Relaxed crystal structures

Ba2W3O10 (C2/m), relaxed in r2SCAN:
{"group": "C2/m", "cell": {"a": 18.663, "b": 5.881, "c": 8.051, "beta": 113.27}, "sites": [["Ba", "4i", 0.1046, 0, 0.7258], ["Ba", "4i", 0.2051, 0, 0.3128], ["W", "4g", 0, 0.2665, 0], ["W", "4i", 0.3151, 0, 0.9823], ["W", "4i", 0.4175, 0, 0.5232], ["O", "4e", 0.25, 0.25, 0], ["O", "4h", 0, 0.2913, 0.5], ["O", "4i", 0.024, 0, 0.1678], ["O", "4i", 0.2711, 0, 0.7412], ["O", "4i", 0.3676, 0, 0.2508], ["O", "4i", 0.4698, 0, 0.7872], ["O", "8j", 0.1047, 0.2772, 0.0163], ["O", "8j", 0.1441, 0.2635, 0.4847]]}
